Relaxed surfaces of Ag2CuSbTe4 (I-42m)

Miller indices refer to the conventional cell with roughly a = 6.2 Å, c = 12.9 Å. A slab's termination, or an adsorbate's site, needn't be the most stable one. Unless it was free, the lattice is the bulk crystal's, which may come from another functional.

A (112) slab (6 Ag, 3 Cu, 3 Sb and 12 Te atoms), relaxed in r2SCAN with the first 8 atoms held:
24
Lattice="7.8053 0 0 0 8.8205 0 0 0 22.7444" pbc="T T F"
Te 2.638 4.41 10.839
Te 6.507 2.04 11.017
Te 6.507 6.781 11.017
Te 2.451 0 11.112
Cu 0 0 11.906
Ag 3.903 2.205 11.906
Sb 0 4.41 11.906
Ag 3.903 6.615 11.906
Te 5.035 0 7.331
Te 1.213 2.311 7.273
Te 1.213 6.51 7.273
Te 4.853 4.41 7.732
Ag 6.405 2.231 8.231
Ag 6.405 6.59 8.231
Sb 2.436 0 8.297
Cu 2.389 4.41 8.257
Te 7.707 0 14.473
Te 4.012 2.244 14.711
Te 4.012 6.577 14.711
Te 7.732 4.41 14.83
Cu 5.255 4.41 14.964
Ag 1.374 2.156 15.068
Ag 1.374 6.664 15.068
Sb 5.305 0 15.882

A (112) slab (12 Ag, 6 Cu, 6 Sb and 24 Te atoms), relaxed in r2SCAN with the first 24 atoms held:
48
Lattice="8.8205 0 0 0 15.6105 0 0 0 25.3163" pbc="T T F"
Te 4.41 5.168 10.839
Te 4.41 12.973 10.839
Te 2.04 1.298 11.017
Te 6.781 1.298 11.017
Te 2.04 9.103 11.017
Te 6.781 9.103 11.017
Te 0 5.355 11.112
Te 0 13.16 11.112
Cu 0 0 11.906
Sb 4.41 0 11.906
Ag 2.205 3.903 11.906
Ag 6.615 3.903 11.906
Cu 0 7.805 11.906
Sb 4.41 7.805 11.906
Ag 2.205 11.708 11.906
Ag 6.615 11.708 11.906
Te 0 7.66 14.478
Te 0 15.465 14.478
Te 2.371 3.79 14.655
Te 6.45 3.79 14.655
Te 2.371 11.595 14.655
Te 6.45 11.595 14.655
Te 4.41 0.041 14.75
Te 4.41 7.847 14.75
Te 0 10.553 7.249
Te 2.315 14.254 7.18
Te 6.505 14.254 7.18
Te 2.231 6.611 7.442
Te 6.59 6.611 7.442
Te 4.41 3.011 7.571
Te 4.41 10.708 7.733
Sb 0 5.125 8.291
Cu 4.41 5.443 8.307
Ag 2.186 9.249 8.257
Ag 6.635 9.249 8.257
Sb 0 13.117 8.297
Cu 4.41 13.157 8.265
Ag 2.859 0.987 8.401
Ag 5.962 0.987 8.401
Cu 4.41 2.472 14.968
Ag 2.22 14.179 15.123
Ag 6.6 14.179 15.123
Ag 2.222 6.384 15.219
Ag 6.599 6.384 15.219
Cu 4.41 10.377 15.59
Sb 0 2.429 15.696
Sb 0 10.253 15.717
Te 4.41 8.767 17.493

A (102) slab (10 Ag, 5 Cu, 5 Sb and 20 Te atoms), relaxed in r2SCAN:
40
Lattice="6.237 0 0 0 17.9302 0 0 0 23.5796" pbc="T T F"
Te 2.073 13.215 7.029
Te 1.607 4.129 7.109
Sb 3.333 1.957 7.322
Te 1.44 8.886 7.334
Te 1.294 0.044 7.492
Ag 2.613 6.485 7.955
Cu 2.639 11.005 7.964
Ag 2.553 15.644 8.019
Ag 0.441 13.569 9.18
Te 4.715 11.415 9.261
Ag 0.198 4.325 9.453
Te 4.879 15.794 9.507
Sb 6.189 8.959 9.642
Cu 6.216 0.069 9.692
Te 4.708 6.555 9.691
Te 4.718 2.149 9.803
Ag 3.131 11.301 11.51
Te 1.766 4.66 11.742
Te 1.45 0.097 11.783
Cu 3.232 6.796 11.79
Te 1.766 8.931 11.838
Te 1.45 13.494 11.796
Sb 3.189 15.761 11.79
Ag 3.131 2.29 12.069
Te 4.718 11.442 13.777
Sb 6.189 4.632 13.938
Te 4.708 7.036 13.888
Cu 6.216 13.522 13.887
Ag 0.198 9.266 14.126
Te 4.879 15.727 14.073
Te 4.715 2.176 14.319
Ag 0.441 0.022 14.399
Cu 2.639 2.586 15.616
Ag 2.613 7.106 15.624
Ag 2.553 15.878 15.56
Te 1.294 13.547 16.087
Te 1.44 4.705 16.246
Sb 3.333 11.634 16.258
Te 1.607 9.462 16.471
Te 2.073 0.376 16.551

A (110) slab (6 Ag, 3 Cu, 3 Sb and 12 Te atoms), relaxed in r2SCAN with the first 8 atoms held:
24
Lattice="7.8053 0 0 -2.8214 7.2775 0 0 0 25.5911" pbc="T T F"
Te 3.79 2.75 11.61
Ag 3.903 0 11.776
Ag -1.411 3.639 11.776
Te -1.523 6.389 11.941
Cu 0 0 13.981
Te -0.146 2.572 13.981
Sb 2.492 3.639 13.981
Te 2.533 6.484 13.981
Te 3.374 3.035 7.073
Te -1.387 6.295 7.536
Ag 3.686 0.638 8.161
Ag 5.721 3.61 8.161
Cu 2.606 3.561 9.42
Sb 7.797 0.005 9.632
Te 0.089 2.837 9.57
Te 2.371 6.169 9.57
Te -1.514 6.382 15.973
Te 3.855 2.705 16.286
Ag -1.307 3.626 16.3
Ag 1.131 7.185 16.3
Cu 2.171 3.858 17.795
Te 0.036 2.673 18.502
Te 2.505 6.278 18.502
Sb -2.596 7.123 18.469

A (211) slab (8 Ag, 4 Cu, 4 Sb and 16 Te atoms), relaxed in r2SCAN with the first 12 atoms held:
32
Lattice="7.8053 0 0 0.3294 11.7735 0 0 0 24.8025" pbc="T T F"
Ag 1.411 2.548 10.608
Te 6.611 3.31 11.094
Sb 0.329 10.121 11.289
Te 5.497 11.111 11.689
Ag 6.724 5.922 11.971
Te 4.119 6.808 12.15
Cu 5.313 1.722 12.652
Te 2.863 2.458 12.95
Ag 4.232 9.295 13.334
Te 1.627 10.058 13.82
Sb 2.821 5.096 14.015
Te 0.184 6.085 14.415
Te 5.114 1.32 7.386
Te 3.973 8.467 8.116
Cu 7.161 0.599 8.476
Sb 5.338 3.853 8.603
Te 2.624 4.39 8.906
Ag 4.707 10.962 9.004
Ag 5.806 7.193 9.528
Te 1.797 11.742 9.526
Cu 3.052 6.772 9.762
Te 0.579 7.499 10.254
Ag 1.44 0.929 14.734
Te 6.523 1.597 14.94
Ag 6.288 4.266 15.505
Cu 0.531 8.478 15.488
Te 5.808 9.077 15.655
Te 3.885 5.052 16.552
Ag 3.565 7.742 16.582
Sb 5.811 11.576 16.896
Te 2.622 0.169 17.155
Te 1.751 9.437 17.593

A (111) slab (10 Ag, 5 Cu, 5 Sb and 20 Te atoms), relaxed in r2SCAN with the first 15 atoms held:
40
Lattice="8.8205 0 0 -4.4103 13.6139 0 0 0 24.2976" pbc="T T F"
Te 4.41 0.72 10.462
Ag 2.205 2.332 10.839
Ag 6.615 2.332 10.839
Te -2.04 10.697 11.372
Te 2.04 10.697 11.372
Cu 0 12.185 11.882
Sb 4.41 12.185 11.882
Te 4.41 6.92 12.235
Te 0 6.813 12.548
Ag -2.205 8.425 12.925
Ag 2.205 8.425 12.925
Te 2.04 3.175 13.459
Te 6.781 3.175 13.459
Cu 0 4.664 13.968
Sb 4.41 4.664 13.968
Te -2.211 12.062 7.151
Te 2.211 12.062 7.151
Sb 4.41 0.121 7.698
Cu 4.41 12.862 8.148
Te 0 8.32 8.202
Te 4.41 8.155 8.662
Ag -2.261 9.804 8.748
Ag 2.261 9.804 8.748
Te 2.293 4.588 9.173
Te 6.527 4.588 9.173
Cu 4.41 5.931 9.848
Sb 0 6.069 9.83
Te 0 0.803 10.169
Te 0 12.796 14.369
Ag 2.24 0.754 14.537
Ag 6.581 0.754 14.537
Te 4.41 12.852 14.683
Cu 4.41 10.465 15.445
Te -2.233 9.213 15.623
Te 2.233 9.213 15.623
Ag -1.829 6.587 16.206
Ag 1.829 6.587 16.206
Sb 0 10.808 16.341
Te 0 4.693 16.536
Te 4.41 5.508 16.571

A (101) slab (12 Ag, 6 Cu, 6 Sb and 24 Te atoms), relaxed in r2SCAN with the first 28 atoms held:
48
Lattice="7.8053 0 0 -2.8214 11.4352 0 0 0 31.8529" pbc="T T F"
Te 4.015 0.079 11.442
Te -1.298 5.796 11.442
Ag 3.903 5.103 12.023
Ag -1.411 10.82 12.023
Te -0.041 1.591 12.813
Te 2.451 7.309 12.813
Cu 5.313 1.086 13.426
Cu 0 6.804 13.426
Te 4.015 3.225 14.038
Te -1.298 8.943 14.038
Ag 1.411 2.787 14.829
Ag 3.903 8.505 14.829
Te 0.146 5.167 15.41
Te 2.638 10.885 15.41
Sb 5.313 4.488 16.233
Sb 0 10.206 16.233
Te 1.523 1.165 17.056
Te 4.015 6.882 17.056
Ag 6.724 0.471 17.636
Ag 1.411 6.189 17.636
Te 5.272 2.677 18.427
Te -0.041 8.395 18.427
Cu 2.821 2.172 19.039
Cu 5.313 7.89 19.039
Te 1.523 4.311 19.652
Te 4.015 10.029 19.652
Ag 6.724 3.873 20.443
Ag 1.411 9.591 20.443
Te 2.554 0.028 7.445
Te 0.805 8.964 7.892
Te 6.655 2.278 8.418
Cu 0.366 0.294 8.604
Ag 4.02 1.682 9.177
Ag -0.858 7.705 9.599
Te 2.623 4.005 9.788
Te 4.946 9.625 9.907
Sb 0.075 3.4 10.644
Sb 2.272 9.112 10.575
Te 5.347 6.232 20.97
Te 3.263 0.729 21.12
Sb 0.436 0.73 21.745
Sb 2.865 5.292 21.956
Cu 3.498 9.292 22.088
Ag -1.103 8.315 22.239
Ag 5.129 2.237 22.262
Te 1.588 7.714 22.681
Te -0.311 3.028 23.19
Te 5.25 10.146 23.668
